Relaxed surfaces of OsTa8 (R-3)

Miller indices refer to the conventional cell with roughly a = 8.0 Å, c = 8.5 Å. A slab's termination, or an adsorbate's site, needn't be the most stable one. Unless it was free, the lattice is the bulk crystal's, which may come from another functional.

A (10-10) slab (5 Os and 40 Ta atoms), relaxed in r2SCAN:
45
Lattice="8.0203 0 0 0 8.4661 0 0 0 24.267" pbc="T T F"
Ta 6.608 3.74 7.525
Ta 1.356 7.506 7.512
Ta 3.988 0.059 7.578
Ta 6.715 0.922 7.568
Ta 1.392 1.885 7.565
Ta 1.271 4.73 7.602
Ta 4.033 5.557 7.567
Ta 6.713 6.574 7.589
Os 4.014 2.82 7.761
Ta 5.351 1.892 9.797
Ta 0.001 2.847 9.805
Ta 2.7 3.737 9.808
Ta 5.41 4.74 9.837
Os 0 5.64 9.812
Ta 2.642 6.554 9.784
Ta 5.304 7.548 9.838
Ta 8.015 8.425 9.818
Ta 2.659 0.9 9.871
Os 4.01 0 12.134
Ta 6.642 0.919 12.128
Ta 4.009 2.781 12.146
Ta 1.33 4.725 12.088
Ta 4.011 5.685 12.121
Ta 6.728 6.56 12.11
Ta 1.378 7.547 12.139
Ta 1.293 1.906 12.157
Ta 6.691 3.741 12.179
Ta 0.005 0.041 14.449
Ta 2.717 0.918 14.429
Ta 2.611 3.726 14.43
Ta 5.362 7.566 14.396
Ta 5.379 1.912 14.483
Os 0 2.826 14.455
Ta 5.321 4.729 14.459
Ta 8.019 5.619 14.462
Ta 2.669 6.574 14.47
Os 4.007 5.646 16.506
Ta 1.307 1.893 16.678
Ta 3.987 2.909 16.7
Ta 6.749 3.736 16.665
Ta 1.412 4.726 16.743
Ta 6.628 6.581 16.702
Ta 1.306 7.544 16.699
Ta 4.032 8.407 16.689
Ta 6.664 0.96 16.755

A (2-1-13) slab (5 Os and 40 Ta atoms), relaxed in r2SCAN:
45
Lattice="5.4227 0 0 -0.5084 12.5618 0 0 0 24.2159" pbc="T T F"
Ta 1.465 0.674 7.534
Ta 2.543 6.276 7.55
Ta -0.045 7.562 7.52
Ta 3.432 11.87 7.496
Ta 4.429 2.156 7.561
Ta 1.824 3.501 7.566
Ta 2.964 9.082 7.577
Ta 0.411 10.422 7.561
Os 4.892 4.89 7.745
Ta 2.95 1.394 9.815
Ta 3.419 4.195 9.78
Ta 0.941 5.575 9.801
Ta 3.9 7.035 9.83
Ta 1.385 8.37 9.785
Os 4.403 9.754 9.787
Ta 1.986 11.145 9.767
Ta 4.892 12.503 9.756
Ta 0.458 2.741 9.861
Ta 1.389 0.685 12.09
Os 4.406 2.08 12.108
Ta 2 3.476 12.126
Ta 4.897 4.819 12.126
Ta 2.922 9.087 12.064
Ta 0.434 10.446 12.063
Ta 3.407 11.903 12.09
Ta 2.446 6.276 12.153
Ta -0.041 7.635 12.152
Ta 2.931 1.419 14.355
Ta 0.439 2.767 14.401
Ta 0.894 5.577 14.449
Os 3.9 6.968 14.429
Ta 1.496 8.352 14.431
Ta 4.403 9.687 14.386
Ta 1.939 11.148 14.415
Ta 4.884 12.527 14.436
Ta 3.411 4.22 14.46
Os 3.411 11.833 16.471
Ta -0.083 7.641 16.639
Ta 1.565 0.659 16.65
Ta 4.382 2.005 16.655
Ta 1.924 3.486 16.682
Ta 4.871 4.852 16.72
Ta 2.47 6.3 16.655
Ta 2.925 9.16 16.696
Ta 0.338 10.447 16.666

A (3-1-24) slab (7 Os and 56 Ta atoms), relaxed in r2SCAN:
63
Lattice="5.4227 0 0 -1.0169 17.5944 0 0 0 26.1584" pbc="T T F"
Ta 5.172 1.098 7.738
Ta 1.369 17.377 7.836
Ta 3.86 15.963 7.893
Ta 1 14.643 8.08
Ta 0.309 11.929 8.407
Os 3.385 13.319 8.43
Ta 2.905 10.625 8.549
Ta -0.058 9.142 8.701
Ta 2.415 7.777 8.814
Ta 4.795 6.349 9.04
Ta 1.907 5.023 9.192
Ta 4.353 3.525 9.33
Ta 1.492 2.188 9.531
Os 3.892 0.759 9.887
Ta -0.124 17.025 10.065
Ta 2.376 15.683 10.267
Ta -0.579 14.251 10.412
Ta 1.9 12.888 10.542
Ta 4.36 11.459 10.779
Ta 1.429 10.12 10.882
Ta 3.876 8.667 10.985
Ta 0.973 7.318 11.147
Os 3.382 5.933 11.329
Ta 0.377 4.559 11.502
Ta 2.886 3.218 11.738
Ta -0.087 1.798 11.983
Ta 2.395 0.438 12.238
Ta 3.854 16.603 12.492
Ta 0.922 15.252 12.656
Ta 3.369 13.802 12.789
Ta 0.476 12.468 12.94
Os 2.881 11.082 13.079
Ta -0.138 9.696 13.219
Ta 2.393 8.362 13.369
Ta 4.839 6.912 13.502
Ta 1.907 5.561 13.666
Ta 4.383 4.131 13.921
Ta 1.442 2.772 14.176
Ta 3.892 1.352 14.421
Ta 0.979 0.011 14.656
Os 2.379 16.231 14.83
Ta -0.635 14.846 15.011
Ta 1.885 13.497 15.173
Ta 4.332 12.044 15.276
Ta 1.401 10.705 15.379
Ta 3.861 9.276 15.616
Ta 0.917 7.913 15.747
Ta 3.385 6.481 15.891
Ta 0.462 5.139 16.093
Os 2.886 3.81 16.272
Ta -0.137 2.382 16.627
Ta 2.425 1.045 16.828
Ta 3.855 17.141 16.967
Ta 0.966 15.815 17.118
Ta 3.347 14.387 17.344
Ta 0.396 13.022 17.457
Ta 2.856 11.539 17.61
Os 2.376 8.845 17.728
Ta 0.029 10.235 17.752
Ta 4.761 7.521 18.078
Ta 4.392 4.788 18.322
Ta 1.901 6.201 18.266
Ta 1.606 3.472 18.421

A (3-1-21) slab (5 Os and 40 Ta atoms), relaxed in r2SCAN:
45
Lattice="5.4227 0 0 1.5253 11.5617 0 0 0 27.1734" pbc="T T F"
Ta 3.617 4.921 7.721
Ta 3.578 0.258 8.022
Ta 5.088 7.35 8.188
Ta 5.091 2.623 8.438
Ta 0.975 5.009 8.824
Os 6.437 9.6 8.807
Ta 0.938 0.28 9.1
Ta 2.466 7.325 9.328
Ta 2.485 2.699 9.533
Ta 4.061 9.651 9.875
Ta 3.99 5.037 10.285
Ta 3.954 0.504 10.588
Ta 5.443 7.374 10.887
Os 5.437 2.785 11.073
Ta 1.521 9.745 11.315
Ta 1.496 5.066 11.608
Ta 1.46 0.555 11.901
Ta 2.913 7.478 12.201
Ta 3.007 2.873 12.457
Ta 4.475 9.806 12.766
Ta 4.467 5.257 13.042
Ta 4.418 0.608 13.342
Os 5.931 7.563 13.587
Ta 0.496 2.957 13.832
Ta 1.973 9.869 14.131
Ta 1.965 5.32 14.407
Ta 1.908 0.691 14.717
Ta 3.526 7.648 14.972
Ta 3.455 3.01 15.273
Ta 4.944 10.06 15.566
Ta 4.918 5.381 15.859
Os 4.9 0.779 16.1
Ta 6.419 7.752 16.286
Ta 0.96 3.06 16.586
Ta 2.45 10.089 16.888
Ta 2.378 5.475 17.298
Ta 2.429 0.865 17.64
Ta 3.973 7.801 17.845
Ta 3.976 3.284 18.073
Ta 5.465 10.117 18.35
Os 5.426 5.526 18.366
Ta 5.246 0.941 18.736
Ta 1.352 7.776 18.985
Ta 1.336 3.306 19.151
Ta 2.823 10.205 19.452

A (14-50) slab (7 Os and 56 Ta atoms), relaxed in r2SCAN:
63
Lattice="8.4661 0 0 2.822 12.2512 0 0 0 25.11" pbc="T T F"
Ta 1.073 1.093 7.618
Ta 6.675 1.035 7.677
Ta 3.81 0.675 7.775
Ta 2.935 3.459 8.073
Ta 8.417 3.502 8.096
Os 5.65 3.46 8.289
Ta 4.726 6.019 8.516
Ta 1.896 6.114 8.609
Ta 7.546 6.17 8.582
Ta 9.445 8.723 8.95
Ta 6.59 8.825 9.045
Ta 3.767 8.652 9.053
Ta 8.444 11.331 9.49
Ta 2.887 11.352 9.46
Os 5.644 11.367 9.614
Ta 1.922 1.738 10.046
Ta 4.742 1.749 10.06
Ta 7.585 1.717 10.109
Ta 6.574 4.389 10.526
Ta 3.73 4.434 10.568
Ta 9.387 4.352 10.573
Os 2.823 7.008 11.024
Ta 5.624 7.026 11.027
Ta 8.512 7.023 11.039
Ta 4.716 9.641 11.518
Ta 10.376 9.582 11.48
Ta 7.544 9.607 11.566
Ta 6.577 12.229 12.018
Ta 0.915 0.003 12.067
Ta 9.398 12.178 12.063
Ta 2.777 2.633 12.535
Ta 5.689 2.617 12.575
Os 8.466 2.625 12.555
Ta 7.551 5.247 13.043
Ta 1.89 5.324 13.047
Ta 4.711 5.273 13.092
Ta 3.744 7.895 13.544
Ta 6.572 7.861 13.592
Ta 9.379 7.92 13.63
Ta 2.776 10.478 14.071
Ta 5.664 10.475 14.083
Os 8.465 10.494 14.086
Ta 4.736 0.816 14.542
Ta 7.545 0.899 14.537
Ta 1.892 0.862 14.584
Ta 0.881 3.533 15.001
Ta 3.724 3.502 15.05
Ta 6.544 3.513 15.064
Os 5.644 6.135 15.496
Ta 2.844 6.171 15.62
Ta 8.401 6.149 15.65
Ta 4.699 8.677 16.065
Ta 7.521 8.85 16.057
Ta 10.309 8.779 16.16
Ta 3.742 11.332 16.528
Ta 9.392 11.387 16.501
Ta 6.562 11.483 16.594
Os 2.816 1.79 16.821
Ta 8.516 1.749 17.014
Ta 5.531 1.792 17.037
Ta 4.656 4.575 17.335
Ta 1.791 4.216 17.433
Ta 7.393 4.158 17.492

A (41-50) slab (7 Os and 56 Ta atoms), relaxed in r2SCAN:
63
Lattice="8.4661 0 0 -2.822 12.2512 0 0 0 25.0791" pbc="T T F"
Ta 1.817 11.083 7.607
Ta -1.027 11.453 7.721
Ta 4.571 11.477 7.694
Ta 0.018 8.792 8.072
Ta 5.548 8.806 8.071
Os 2.831 8.76 8.284
Ta 3.77 6.205 8.547
Ta 6.616 6.196 8.496
Ta 0.927 6.071 8.619
Ta 1.9 3.398 8.983
Ta 4.691 3.574 8.988
Ta 7.522 3.577 9.023
Ta 5.586 0.9 9.434
Ta 0.057 0.926 9.503
Os 2.806 0.867 9.577
Ta 3.729 10.521 10.045
Ta -1.93 10.487 10.07
Ta 0.898 10.542 10.052
Ta -0.922 7.836 10.497
Ta 1.907 7.881 10.523
Ta 4.746 7.867 10.586
Os 0.009 5.23 11.012
Ta 2.795 5.225 11.014
Ta 5.686 5.232 11.011
Ta 3.758 2.628 11.463
Ta 6.564 2.602 11.518
Ta 0.918 2.695 11.516
Ta 1.889 0.053 12
Ta 4.722 0.044 12.069
Ta 4.707 12.239 12.056
Ta -0.043 9.61 12.526
Os 5.644 9.626 12.54
Ta 2.865 9.642 12.553
Ta 0.922 6.957 13.01
Ta 6.581 7.013 13.023
Ta 3.755 6.948 13.079
Ta 4.726 4.306 13.563
Ta -0.92 4.399 13.561
Ta 1.886 4.373 13.616
Ta -0.041 1.769 14.068
Ta 2.849 1.775 14.065
Os 5.635 1.77 14.067
Ta -1.924 11.384 14.493
Ta 0.915 11.371 14.556
Ta 3.744 11.416 14.582
Ta -0.907 8.731 15.034
Ta 1.924 8.71 15.027
Ta 4.752 8.765 15.009
Os 2.838 6.133 15.502
Ta 0.058 6.101 15.645
Ta 5.587 6.075 15.576
Ta 0.953 3.427 16.091
Ta 6.588 3.424 16.056
Ta 3.744 3.603 16.096
Ta 1.874 0.795 16.532
Ta 4.717 0.93 16.46
Ta 7.494 0.805 16.583
Os -0.009 10.492 16.795
Ta 5.74 10.445 17.008
Ta 2.804 10.46 17.007
Ta -1.749 7.775 17.385
Ta 3.849 7.799 17.358
Ta 1.005 8.169 17.473

A (22-43) slab (7 Os and 56 Ta atoms), relaxed in r2SCAN:
63
Lattice="7.3005 0 0 2.8949 13.1745 0 0 0 24.8002" pbc="T T F"
Ta 6.616 2.159 7.563
Ta 3.621 3.833 7.642
Ta 8.161 5.101 7.631
Ta 4.854 6.485 7.612
Ta 2.182 7.827 7.618
Ta 3.581 11.002 7.62
Ta 2.142 0.753 7.651
Ta 8.036 12.489 7.653
Os 6.55 9.483 7.85
Ta 5.82 11.674 9.049
Ta 4.402 1.487 9.121
Ta 1.423 2.904 9.14
Ta 5.857 4.362 9.086
Ta 7.219 7.324 9.071
Ta 4.362 8.791 9.069
Ta 8.702 10.199 9.091
Ta 7.282 0.003 9.152
Os 2.874 5.84 9.185
Ta 2.149 8.031 10.735
Ta 2.209 0.689 10.758
Os 6.539 2.181 10.798
Ta 3.611 3.67 10.754
Ta 8.001 5.128 10.759
Ta 5.055 6.57 10.76
Ta 3.641 10.964 10.778
Ta 7.956 12.403 10.773
Ta 6.517 9.542 10.858
Ta 7.246 0.021 12.372
Ta 4.391 1.475 12.376
Ta 1.412 2.898 12.385
Ta 5.826 4.355 12.361
Ta 2.859 5.873 12.439
Ta 7.273 7.33 12.415
Ta 4.294 8.753 12.425
Ta 8.739 10.207 12.429
Os 5.79 11.701 12.4
Ta 2.168 0.686 13.942
Ta 3.63 3.658 14.04
Ta 7.985 5.101 14.041
Ta 5.073 6.558 14.046
Os 2.146 8.048 14.002
Ta 6.475 9.539 14.042
Ta 3.624 10.999 14.027
Ta 7.939 12.439 14.022
Ta 6.536 2.197 14.065
Os 5.81 4.388 15.616
Ta 8.703 10.225 15.648
Ta 7.284 0.029 15.71
Ta 4.323 1.437 15.731
Ta 1.466 2.904 15.73
Ta 2.828 5.866 15.714
Ta 7.262 7.324 15.66
Ta 4.283 8.741 15.679
Ta 5.759 11.729 15.751
Os 2.135 0.746 16.95
Ta 6.543 9.475 17.149
Ta 3.543 10.913 17.147
Ta 6.503 2.401 17.182
Ta 3.83 3.743 17.188
Ta 7.824 5.127 17.169
Ta 5.064 6.395 17.158
Ta 2.069 8.069 17.237
Ta 7.999 12.4 17.18

A (11-20) slab (3 Os and 24 Ta atoms), relaxed in r2SCAN:
27
Lattice="5.4227 0 0 -1.0169 7.2293 0 0 0 25.6889" pbc="T T F"
Ta 3.659 6.322 7.605
Ta 0.758 1.586 7.676
Ta 2.647 3.79 7.664
Ta 3.422 1.21 8.82
Ta 0.91 5.946 8.758
Os -0.493 3.576 8.93
Ta 3.405 5.59 10.147
Ta 0.487 0.75 10.199
Ta 1.931 3.199 10.175
Ta 3.004 0.382 11.526
Ta 4.426 2.819 11.484
Ta 0.464 5.257 11.53
Os 0 0 12.844
Ta 2.955 4.857 12.835
Ta 1.451 2.372 12.854
Ta 3.942 1.972 14.159
Ta -0.02 4.411 14.205
Ta 1.402 6.847 14.162
Ta 1 1.64 15.542
Ta 2.474 4.03 15.514
Ta 3.919 6.479 15.49
Os 4.899 3.653 16.759
Ta 3.495 1.284 16.931
Ta 0.984 6.019 16.869
Ta 1.759 3.44 18.025
Ta 3.648 5.643 18.013
Ta 0.747 0.907 18.084

A (31-42) slab (6 Os and 48 Ta atoms), relaxed in r2SCAN:
54
Lattice="5.4227 0 0 -2.0337 16.5341 0 0 0 25.2197" pbc="T T F"
Ta 0.267 15.655 7.625
Ta 1.269 2.078 7.827
Ta 0.216 5.2 8.056
Ta -0.685 8.087 8.222
Ta 3.801 1.13 8.546
Os 3.975 11.418 8.527
Ta 2.821 14.617 8.458
Ta 2.811 4.226 8.784
Ta 1.894 7.275 8.923
Ta 0.812 10.4 9.104
Ta -0.079 13.504 9.319
Ta 0.929 0.142 9.678
Ta -0.072 3.185 9.847
Os 4.382 6.304 10.025
Ta 3.403 9.455 10.115
Ta 2.446 12.519 10.267
Ta 1.414 15.681 10.561
Ta 2.467 2.231 10.742
Ta 1.408 5.332 10.949
Ta 0.444 8.415 11.091
Ta -0.529 11.557 11.379
Ta -1.549 14.591 11.554
Os 4.894 1.226 11.807
Ta 3.885 4.369 11.953
Ta 2.909 7.416 12.095
Ta 1.946 10.548 12.297
Ta 0.98 13.648 12.501
Ta 1.901 0.212 12.718
Ta 0.934 3.311 12.923
Ta -0.028 6.443 13.124
Ta -1.004 9.49 13.267
Os 3.409 12.634 13.413
Ta 2.396 15.802 13.665
Ta 3.409 2.303 13.841
Ta 2.437 5.444 14.129
Ta 1.473 8.528 14.271
Ta 0.413 11.628 14.477
Ta -0.567 14.713 14.659
Ta 0.434 1.34 14.953
Ta -0.523 4.405 15.104
Os 3.921 7.555 15.195
Ta 2.952 10.674 15.373
Ta 1.952 13.717 15.541
Ta 2.959 0.355 15.901
Ta 2.068 3.459 16.116
Ta 0.986 6.584 16.297
Ta 0.069 9.634 16.436
Os 4.328 2.441 16.693
Ta -0.921 12.729 16.674
Ta 3.448 15.777 16.762
Ta 3.565 5.772 16.998
Ta 2.665 8.659 17.164
Ta 1.611 11.782 17.392
Ta 0.58 14.738 17.595

A (11-23) slab (10 Os and 80 Ta atoms), relaxed in r2SCAN:
90
Lattice="5.4227 0 0 1.0169 25.1235 0 0 0 26.4921" pbc="T T F"
Ta 2.11 11.921 7.704
Ta 2.611 24.438 7.713
Os 5.874 20.281 7.818
Ta 3.607 21.397 8.309
Ta 4.527 0.511 8.4
Ta 3.104 8.935 8.356
Ta 5.024 13.114 8.377
Ta 0.892 4.428 8.456
Ta 1.339 17.04 8.46
Ta 0.6 10.04 8.912
Ta 1.975 1.61 9.042
Ta 2.467 14.223 9.027
Ta 4.476 18.468 8.95
Ta 1.017 22.531 8.958
Ta 3.943 5.865 9.056
Ta 1.495 6.985 9.676
Os 4.969 2.721 9.84
Os 5.459 15.309 9.837
Ta 1.943 19.543 9.755
Ta 3.498 11.179 9.854
Ta 3.992 23.722 9.863
Ta 2.506 3.942 10.491
Ta 4.439 8.191 10.538
Ta 2.998 16.527 10.501
Ta 0.98 12.276 10.571
Ta 4.923 20.749 10.648
Ta 1.491 24.818 10.603
Ta 5.428 5.118 11.216
Ta 1.913 9.302 11.246
Ta 3.437 0.956 11.331
Ta 3.939 13.545 11.316
Ta 5.916 17.681 11.264
Ta 2.404 21.856 11.344
Ta 0.952 2.103 12.065
Ta 2.952 6.288 12.055
Os 4.915 10.484 12.132
Ta 1.456 14.669 12.065
Ta 3.452 18.841 12.136
Os 5.425 23.024 12.161
Ta 3.915 3.308 12.898
Ta 0.467 7.42 12.862
Ta 2.496 11.632 12.873
Ta 4.419 15.862 12.912
Ta 0.969 19.971 12.923
Ta 3.013 24.187 12.899
Ta 4.897 0.213 13.594
Ta 1.392 4.457 13.593
Ta 3.437 8.673 13.569
Ta 5.409 12.782 13.58
Ta 1.91 17.012 13.62
Ta 3.939 21.224 13.63
Os 4.404 5.62 14.331
Ta 2.437 1.418 14.427
Ta 0.954 9.803 14.356
Ta 2.95 13.976 14.427
Os 4.914 18.16 14.36
Ta 1.454 22.357 14.437
Ta 2.002 6.788 15.148
Ta 5.374 2.564 15.161
Ta 3.912 10.963 15.228
Ta 5.889 15.099 15.176
Ta 2.493 19.342 15.246
Ta 4.401 23.526 15.276
Ta 4.906 7.895 15.844
Ta 2.915 3.827 15.889
Ta 3.426 16.369 15.921
Ta 1.408 12.117 15.991
Ta 5.39 20.453 15.954
Ta 1.9 24.702 16.001
Ta 0.414 4.922 16.629
Ta 0.907 17.465 16.638
Os 3.843 0.8 16.652
Ta 2.463 9.101 16.737
Os 4.37 13.335 16.655
Ta 2.91 21.66 16.816
Ta 5.886 22.78 17.436
Ta 1.414 1.91 17.45
Ta 3.389 6.113 17.534
Ta 5.352 10.176 17.542
Ta 1.939 14.421 17.465
Ta 3.806 18.604 17.58
Ta 3.067 11.604 18.032
Ta 3.514 24.216 18.036
Ta 4.285 3.01 18.092
Ta 4.804 15.53 18.116
Ta 1.301 19.71 18.136
Ta 0.799 7.247 18.183
Os 3.955 8.363 18.674
Ta 1.795 4.206 18.779
Ta 2.296 16.723 18.788

A (13-41) slab (6 Os and 48 Ta atoms), relaxed in r2SCAN:
54
Lattice="7.3005 0 0 -2.1396 11.4639 0 0 0 25.8867" pbc="T T F"
Ta -0.644 11.405 7.66
Ta 1.477 3.004 7.872
Ta 1.302 6.404 8.114
Ta 1.344 9.469 8.203
Os 3.523 1.39 8.467
Ta 3.533 4.72 8.471
Ta 3.564 7.928 8.604
Ta 3.561 11.233 8.808
Ta 5.664 2.957 8.955
Ta 5.779 6.261 9.246
Ta -1.451 9.463 9.448
Ta 0.63 1.312 9.766
Ta 0.678 4.519 9.961
Os 0.732 7.826 10.182
Ta 0.745 11.12 10.341
Ta 2.923 2.892 10.539
Ta 2.898 6.174 10.743
Ta 2.926 9.426 10.886
Ta 5.149 1.251 11.179
Ta 5.131 4.466 11.344
Ta 5.105 7.753 11.587
Ta 5.125 10.952 11.819
Os -0.015 2.808 12.051
Ta -0.007 6.104 12.21
Ta 0.042 9.324 12.412
Ta 2.146 1.142 12.656
Ta 2.157 4.374 12.83
Ta 2.249 7.67 13.057
Ta 2.26 10.903 13.231
Ta 4.363 2.721 13.475
Ta 4.412 5.94 13.677
Os 4.421 9.237 13.835
Ta 6.581 1.093 14.068
Ta -0.699 4.292 14.3
Ta -0.725 7.578 14.543
Ta -0.743 10.793 14.707
Ta 1.479 2.619 15.001
Ta 1.508 5.87 15.143
Ta 1.483 9.152 15.348
Ta 3.661 0.924 15.545
Os 3.674 4.219 15.705
Ta 3.727 7.526 15.925
Ta 3.776 10.732 16.121
Ta 5.856 2.582 16.439
Ta 5.927 5.784 16.641
Ta -1.258 9.088 16.931
Ta 0.845 0.811 17.079
Ta 0.842 4.117 17.283
Ta 0.872 7.324 17.416
Os 0.883 10.654 17.42
Ta 3.062 2.575 17.684
Ta 3.104 5.64 17.772
Ta 2.929 9.04 18.015
Ta 5.049 0.639 18.226

A (01-12) slab (3 Os and 24 Ta atoms), relaxed in r2SCAN with the first 9 atoms held:
27
Lattice="5.4227 0 0 0 8.0203 0 0 0 25.3391" pbc="T T F"
Ta 4.861 1.293 11.065
Ta 2.426 2.718 11.405
Ta 5.349 4.01 11.81
Ta 2.889 5.394 12.267
Ta 0.378 6.687 12.652
Os 3.389 0 13.042
Ta 0.977 1.333 13.432
Ta 3.889 2.626 13.817
Ta 1.429 4.01 14.274
Ta 5.288 5.239 7.723
Ta 2.888 6.684 7.951
Ta 0.411 7.962 8.254
Ta 3.44 1.402 8.666
Ta 0.899 2.655 9.015
Os 3.914 3.972 9.505
Ta 1.458 5.321 9.828
Ta 4.38 6.668 10.209
Ta 1.935 0.026 10.631
Ta 4.373 5.303 14.675
Ta 1.932 6.773 15.011
Ta 4.852 0.012 15.391
Ta 2.404 1.45 15.997
Ta 5.239 2.692 16.3
Os 2.878 4.113 16.474
Ta 0.531 5.348 17.009
Ta 3.395 6.602 17.309
Ta 0.855 7.918 17.636

A (21-31) slab (10 Os and 80 Ta atoms), relaxed in r2SCAN with the first 34 atoms held:
90
Lattice="5.4227 0 0 2.3721 23.1234 0 0 0 27.4374" pbc="T T F"
Ta 2.426 10.186 11.542
Ta 6.323 21.748 11.542
Ta 3.397 7.142 11.838
Ta 7.295 18.704 11.838
Os 4.406 3.999 12.151
Os 2.881 15.56 12.151
Ta 5.414 0.856 12.465
Ta 3.889 12.417 12.465
Ta 4.861 9.373 12.761
Ta 3.336 20.935 12.761
Ta 5.858 6.233 12.978
Ta 4.332 17.795 12.978
Ta 1.395 3.171 13.267
Ta 5.292 14.733 13.267
Ta 2.502 0.045 13.543
Ta 6.4 11.607 13.543
Ta 1.937 8.545 13.833
Ta 5.835 20.107 13.833
Ta 2.934 5.405 14.049
Ta 6.831 16.967 14.049
Ta 3.906 2.361 14.345
Ta 2.38 13.922 14.345
Os 3.389 10.779 14.659
Os 7.286 22.341 14.659
Ta 4.398 7.636 14.972
Ta 2.872 19.198 14.972
Ta 5.369 4.592 15.268
Ta 3.844 16.154 15.268
Ta 0.943 1.452 15.485
Ta 4.841 13.014 15.485
Ta 5.801 9.951 15.774
Ta 4.276 21.513 15.774
Ta 1.486 6.826 16.051
Ta 5.383 18.388 16.051
Ta 2.754 21.73 7.638
Ta 3.683 18.918 7.887
Ta 5.255 7.392 7.982
Ta 0.807 4.191 8.129
Ta 4.711 15.832 8.13
Ta 1.813 1.08 8.314
Ta 5.784 12.697 8.418
Ta 5.326 21.148 8.493
Ta 1.558 9.524 8.611
Ta 2.356 6.506 8.807
Ta 6.245 18.105 8.762
Ta 3.285 3.373 8.964
Ta 1.774 14.97 8.988
Ta 4.414 0.337 9.27
Ta 2.855 11.871 9.301
Os 3.857 8.727 9.704
Os 2.368 20.329 9.687
Ta 4.88 5.631 9.943
Ta 3.343 17.211 9.948
Ta 0.451 2.581 10.226
Ta 4.344 14.153 10.211
Ta 5.368 10.994 10.445
Ta 3.837 22.574 10.46
Ta 4.807 19.506 10.749
Ta 0.901 7.934 10.755
Ta 1.977 4.818 10.991
Ta 5.874 16.394 10.986
Ta 2.962 1.757 11.285
Ta 1.429 13.323 11.284
Ta 2.435 3.758 16.36
Ta 6.338 15.322 16.367
Ta 3.433 0.605 16.528
Ta 1.892 12.187 16.541
Ta 2.902 9.132 16.884
Ta 6.803 20.687 16.86
Os 3.891 6.017 17.133
Os 2.384 17.57 17.14
Ta 4.903 2.862 17.486
Ta 3.37 14.452 17.502
Ta 4.357 11.375 17.741
Ta 2.846 22.919 17.821
Ta 5.377 8.162 18.032
Ta 3.912 19.807 18.032
Ta 4.866 16.781 18.348
Ta 0.996 5.189 18.382
Ta 2.063 2.083 18.587
Ta 5.953 13.681 18.629
Ta 1.45 10.524 18.833
Ta 5.445 22.147 18.755
Ta 6.518 18.972 18.924
Ta 2.57 7.435 19.05
Ta 3.553 4.559 19.17
Ta 2.021 16.063 19.182
Os 4.324 1.236 19.325
Os 2.762 12.711 19.323
Ta 3.98 9.759 19.742
